Relaxed structures from a DFT study of the reaction H2(g) + Cl* → H* + HCl(g) (exchange with a surface group; the two bonds swap partners) at a surface C atom at a step's edge on otherwise H-covered 4H-SiC(0001) with bilayer steps

They can include metastable forms and reference structures, such as a clean host or a free molecule. Learned potentials proposed many of the starting structures, and made any amorphous part.

A slab (C80ClH65Si80), relaxed in r2SCAN+rVV10 with the first 96 atoms held:
226
Lattice="12.2996 0 0 0 21.3035 0 0 0 25" pbc="T T F"
H 0 1.775 6
H 3.075 1.775 6
H 6.15 1.775 6
H 9.225 1.775 6
H 1.537 4.438 6
H 4.612 4.438 6
H 7.687 4.438 6
H 10.762 4.438 6
H 0 7.101 6
H 3.075 7.101 6
H 6.15 7.101 6
H 9.225 7.101 6
H 1.537 9.764 6
H 4.612 9.764 6
H 7.687 9.764 6
H 10.762 9.764 6
H 0 12.427 6
H 3.075 12.427 6
H 6.15 12.427 6
H 9.225 12.427 6
H 1.537 15.09 6
H 4.612 15.09 6
H 7.687 15.09 6
H 10.762 15.09 6
H 0 17.753 6
H 3.075 17.753 6
H 6.15 17.753 6
H 9.225 17.753 6
H 1.537 20.416 6
H 4.612 20.416 6
H 7.687 20.416 6
H 10.762 20.416 6
C 0 1.775 7.08
C 3.075 1.775 7.08
C 6.15 1.775 7.08
C 9.225 1.775 7.08
C 1.537 4.438 7.08
C 4.612 4.438 7.08
C 7.687 4.438 7.08
C 10.762 4.438 7.08
C 0 7.101 7.08
C 3.075 7.101 7.08
C 6.15 7.101 7.08
C 9.225 7.101 7.08
C 1.537 9.764 7.08
C 4.612 9.764 7.08
C 7.687 9.764 7.08
C 10.762 9.764 7.08
C 0 12.427 7.08
C 3.075 12.427 7.08
C 6.15 12.427 7.08
C 9.225 12.427 7.08
C 1.537 15.09 7.08
C 4.612 15.09 7.08
C 7.687 15.09 7.08
C 10.762 15.09 7.08
C 0 17.753 7.08
C 3.075 17.753 7.08
C 6.15 17.753 7.08
C 9.225 17.753 7.08
C 1.537 20.416 7.08
C 4.612 20.416 7.08
C 7.687 20.416 7.08
C 10.762 20.416 7.08
Si 0 0 7.707
Si 3.075 0 7.707
Si 6.15 0 7.707
Si 9.225 0 7.707
Si 1.537 2.663 7.707
Si 4.612 2.663 7.707
Si 7.687 2.663 7.707
Si 10.762 2.663 7.707
Si 0 5.326 7.707
Si 3.075 5.326 7.707
Si 6.15 5.326 7.707
Si 9.225 5.326 7.707
Si 1.537 7.989 7.707
Si 4.612 7.989 7.707
Si 7.687 7.989 7.707
Si 10.762 7.989 7.707
Si 0 10.652 7.707
Si 3.075 10.652 7.707
Si 6.15 10.652 7.707
Si 9.225 10.652 7.707
Si 1.537 13.315 7.707
Si 4.612 13.315 7.707
Si 7.687 13.315 7.707
Si 10.762 13.315 7.707
Si 0 15.978 7.707
Si 3.075 15.978 7.707
Si 6.15 15.978 7.707
Si 9.225 15.978 7.707
Si 1.537 18.641 7.707
Si 4.612 18.641 7.707
Si 7.687 18.641 7.707
Si 10.762 18.641 7.707
C 0 0.004 9.546
C 3.075 0.004 9.546
C 6.15 0.004 9.546
C 9.225 0.004 9.546
C 1.538 2.646 9.578
C 4.612 2.645 9.578
C 7.687 2.646 9.578
C 10.762 2.647 9.578
C 0 5.295 9.601
C 3.076 5.293 9.599
C 6.149 5.293 9.599
C 9.225 5.295 9.601
C 1.538 7.967 9.604
C 4.612 7.976 9.619
C 7.687 7.967 9.604
C 10.762 7.967 9.603
C 0.002 10.643 9.612
C 9.223 10.642 9.612
C 3.074 10.653 9.622
C 6.151 10.653 9.622
C 1.527 13.328 9.578
C 4.613 13.323 9.598
C 7.697 13.328 9.578
C 10.762 13.32 9.595
C 3.074 15.995 9.6
C 6.151 15.995 9.6
C 9.226 15.997 9.599
C 12.298 15.997 9.599
C 1.537 18.676 9.649
C 4.612 18.675 9.649
C 7.688 18.676 9.649
C 10.762 18.677 9.649
Si 0 1.753 10.172
Si 3.075 1.752 10.172
Si 6.15 1.752 10.172
Si 9.225 1.753 10.172
Si 1.537 4.396 10.229
Si 4.612 4.395 10.228
Si 7.688 4.396 10.228
Si 10.762 4.397 10.23
Si 0 7.064 10.234
Si 3.072 7.06 10.233
Si 6.152 7.06 10.233
Si 9.225 7.064 10.234
Si 10.762 9.744 10.245
Si 0.001 12.431 10.203
Si 3.059 12.45 10.206
Si 6.166 12.45 10.206
Si 9.223 12.431 10.203
Si 1.535 15.101 10.21
Si 4.613 15.102 10.216
Si 7.69 15.101 10.21
Si 10.762 15.101 10.214
Si -0.001 17.772 10.244
Si 3.074 17.77 10.245
Si 6.15 17.77 10.245
Si 9.225 17.772 10.244
Si 1.539 9.743 10.252
Si 7.686 9.743 10.252
Si 4.612 9.765 10.255
Si 1.537 20.493 10.256
Si 4.612 20.493 10.256
Si 7.688 20.493 10.256
Si 10.762 20.494 10.256
H 0.01 12.467 11.695
H 2.974 12.539 11.679
H 6.251 12.539 11.679
H 9.214 12.467 11.695
H 1.534 15.084 11.7
H 4.613 15.098 11.706
H 7.691 15.084 11.7
H 10.762 15.093 11.704
H -0.001 17.737 11.736
H 3.074 17.736 11.736
H 6.151 17.736 11.736
H 9.225 17.737 11.736
C -0.001 1.58 12.047
C 3.074 1.579 12.047
C 6.15 1.579 12.047
C 9.226 1.58 12.047
C 1.535 4.28 12.115
C 4.612 4.279 12.115
C 7.69 4.28 12.115
C 10.762 4.287 12.117
C -0.001 6.985 12.122
C 3.07 6.962 12.115
C 6.155 6.961 12.115
C 9.225 6.985 12.122
C 1.544 9.621 12.129
C 7.681 9.621 12.129
C 10.762 9.631 12.121
C 4.612 9.576 12.161
Si 1.537 0.512 12.346
Si 4.612 0.512 12.346
Si 7.688 0.512 12.346
Si 10.762 0.511 12.345
H 10.762 10.644 12.547
H 1.562 10.63 12.565
H 7.663 10.63 12.565
Si 3.074 3.352 12.718
Si 6.151 3.352 12.718
Si 9.227 3.353 12.719
Si 12.298 3.353 12.719
Si 1.53 6.066 12.733
Si 4.612 6.065 12.732
Si 7.694 6.066 12.733
Si 10.762 6.078 12.735
Si 3.052 8.715 12.768
Si 6.173 8.715 12.769
Si 9.227 8.762 12.755
Si 12.298 8.762 12.754
Cl 4.612 11.117 13.158
H 1.537 21.194 13.697
H 4.613 21.195 13.697
H 7.688 21.195 13.697
H 10.762 21.193 13.696
H -0.001 3.343 14.209
H 3.074 3.344 14.209
H 6.151 3.344 14.208
H 9.225 3.343 14.209
H 1.535 6.08 14.224
H 4.612 6.083 14.223
H 7.689 6.08 14.224
H 10.762 6.086 14.226
H 9.23 8.762 14.245
H 12.295 8.762 14.244
H 3.077 8.716 14.254
H 6.148 8.716 14.254
H 4.609 7.987 16.796
H 4.838 7.324 17.036

A slab (C80H64Si80), relaxed in r2SCAN+rVV10 with the first 96 atoms held:
224
Lattice="12.2996 0 0 0 21.3035 0 0 0 25" pbc="T T F"
H 0 1.775 6
H 3.075 1.775 6
H 6.15 1.775 6
H 9.225 1.775 6
H 1.537 4.438 6
H 4.612 4.438 6
H 7.687 4.438 6
H 10.762 4.438 6
H 0 7.101 6
H 3.075 7.101 6
H 6.15 7.101 6
H 9.225 7.101 6
H 1.537 9.764 6
H 4.612 9.764 6
H 7.687 9.764 6
H 10.762 9.764 6
H 0 12.427 6
H 3.075 12.427 6
H 6.15 12.427 6
H 9.225 12.427 6
H 1.537 15.09 6
H 4.612 15.09 6
H 7.687 15.09 6
H 10.762 15.09 6
H 0 17.753 6
H 3.075 17.753 6
H 6.15 17.753 6
H 9.225 17.753 6
H 1.537 20.416 6
H 4.612 20.416 6
H 7.687 20.416 6
H 10.762 20.416 6
C 0 1.775 7.08
C 3.075 1.775 7.08
C 6.15 1.775 7.08
C 9.225 1.775 7.08
C 1.537 4.438 7.08
C 4.612 4.438 7.08
C 7.687 4.438 7.08
C 10.762 4.438 7.08
C 0 7.101 7.08
C 3.075 7.101 7.08
C 6.15 7.101 7.08
C 9.225 7.101 7.08
C 1.537 9.764 7.08
C 4.612 9.764 7.08
C 7.687 9.764 7.08
C 10.762 9.764 7.08
C 0 12.427 7.08
C 3.075 12.427 7.08
C 6.15 12.427 7.08
C 9.225 12.427 7.08
C 1.537 15.09 7.08
C 4.612 15.09 7.08
C 7.687 15.09 7.08
C 10.762 15.09 7.08
C 0 17.753 7.08
C 3.075 17.753 7.08
C 6.15 17.753 7.08
C 9.225 17.753 7.08
C 1.537 20.416 7.08
C 4.612 20.416 7.08
C 7.687 20.416 7.08
C 10.762 20.416 7.08
Si 0 0 7.707
Si 3.075 0 7.707
Si 6.15 0 7.707
Si 9.225 0 7.707
Si 1.537 2.663 7.707
Si 4.612 2.663 7.707
Si 7.687 2.663 7.707
Si 10.762 2.663 7.707
Si 0 5.326 7.707
Si 3.075 5.326 7.707
Si 6.15 5.326 7.707
Si 9.225 5.326 7.707
Si 1.537 7.989 7.707
Si 4.612 7.989 7.707
Si 7.687 7.989 7.707
Si 10.762 7.989 7.707
Si 0 10.652 7.707
Si 3.075 10.652 7.707
Si 6.15 10.652 7.707
Si 9.225 10.652 7.707
Si 1.537 13.315 7.707
Si 4.612 13.315 7.707
Si 7.687 13.315 7.707
Si 10.762 13.315 7.707
Si 0 15.978 7.707
Si 3.075 15.978 7.707
Si 6.15 15.978 7.707
Si 9.225 15.978 7.707
Si 1.537 18.641 7.707
Si 4.612 18.641 7.707
Si 7.687 18.641 7.707
Si 10.762 18.641 7.707
C 0 0.007 9.546
C 3.075 0.006 9.546
C 6.15 0.007 9.546
C 9.225 0.006 9.546
C 1.538 2.65 9.578
C 4.612 2.65 9.578
C 7.687 2.65 9.578
C 10.762 2.65 9.578
C 0 5.298 9.601
C 3.075 5.298 9.601
C 6.15 5.298 9.601
C 9.225 5.297 9.601
C 1.537 7.969 9.602
C 4.612 7.969 9.602
C 7.687 7.969 9.603
C 10.762 7.969 9.603
C 0 10.644 9.609
C 3.075 10.645 9.609
C 6.15 10.644 9.608
C 9.225 10.644 9.609
C 1.538 13.321 9.595
C 4.612 13.321 9.595
C 7.687 13.321 9.595
C 10.762 13.321 9.595
C 0 15.994 9.6
C 3.075 15.994 9.6
C 6.15 15.994 9.6
C 9.225 15.994 9.6
C 1.538 18.677 9.649
C 4.612 18.677 9.649
C 7.687 18.677 9.649
C 10.762 18.677 9.65
Si 0 1.757 10.172
Si 3.075 1.757 10.172
Si 6.15 1.757 10.172
Si 9.225 1.757 10.172
Si 1.537 4.401 10.23
Si 4.612 4.401 10.23
Si 7.687 4.401 10.23
Si 10.762 4.401 10.23
Si 0 7.067 10.234
Si 3.075 7.067 10.234
Si 6.15 7.067 10.234
Si 9.225 7.067 10.234
Si 1.537 9.745 10.244
Si 4.612 9.745 10.244
Si 7.687 9.745 10.244
Si 10.762 9.745 10.244
Si 0 12.428 10.206
Si 3.075 12.428 10.206
Si 6.15 12.428 10.206
Si 9.225 12.428 10.206
Si 1.538 15.1 10.214
Si 4.612 15.101 10.214
Si 7.687 15.1 10.214
Si 10.762 15.1 10.214
Si 0 17.772 10.245
Si 3.075 17.772 10.245
Si 6.15 17.772 10.245
Si 9.225 17.772 10.244
Si 1.538 20.497 10.258
Si 4.612 20.497 10.258
Si 7.687 20.497 10.258
Si 10.762 20.497 10.257
H 0 12.463 11.698
H 3.075 12.463 11.698
H 6.15 12.463 11.698
H 9.224 12.463 11.698
H 1.537 15.092 11.704
H 4.613 15.093 11.704
H 7.687 15.093 11.704
H 10.762 15.093 11.704
H 0 17.735 11.736
H 3.075 17.735 11.736
H 6.15 17.735 11.736
H 9.224 17.735 11.736
C 0 1.589 12.048
C 3.075 1.589 12.048
C 6.15 1.589 12.048
C 9.225 1.589 12.048
C 1.537 4.295 12.117
C 4.612 4.295 12.117
C 7.687 4.295 12.117
C 10.762 4.295 12.117
C 0 6.993 12.121
C 3.075 6.993 12.121
C 6.15 6.993 12.121
C 9.225 6.993 12.121
C 1.538 9.636 12.119
C 4.612 9.637 12.119
C 7.687 9.637 12.119
C 10.762 9.637 12.119
Si 1.537 0.521 12.347
Si 4.612 0.521 12.347
Si 7.687 0.521 12.347
Si 10.762 0.52 12.347
H 1.538 10.651 12.542
H 4.612 10.651 12.541
H 7.687 10.651 12.541
H 10.762 10.651 12.542
Si 0 3.365 12.719
Si 3.075 3.364 12.719
Si 6.15 3.365 12.719
Si 9.225 3.365 12.719
Si 1.538 6.087 12.734
Si 4.612 6.087 12.734
Si 7.687 6.087 12.734
Si 10.762 6.087 12.734
Si 0 8.77 12.75
Si 3.075 8.77 12.75
Si 6.15 8.77 12.75
Si 9.225 8.771 12.75
H 1.537 21.204 13.699
H 4.612 21.204 13.698
H 7.687 21.205 13.699
H 10.762 21.203 13.698
H 0 3.352 14.209
H 3.075 3.352 14.209
H 6.15 3.352 14.209
H 9.224 3.352 14.209
H 1.538 6.095 14.226
H 4.613 6.094 14.226
H 7.687 6.095 14.225
H 10.762 6.094 14.226
H 0 8.774 14.24
H 3.075 8.773 14.24
H 6.15 8.774 14.24
H 9.225 8.774 14.24
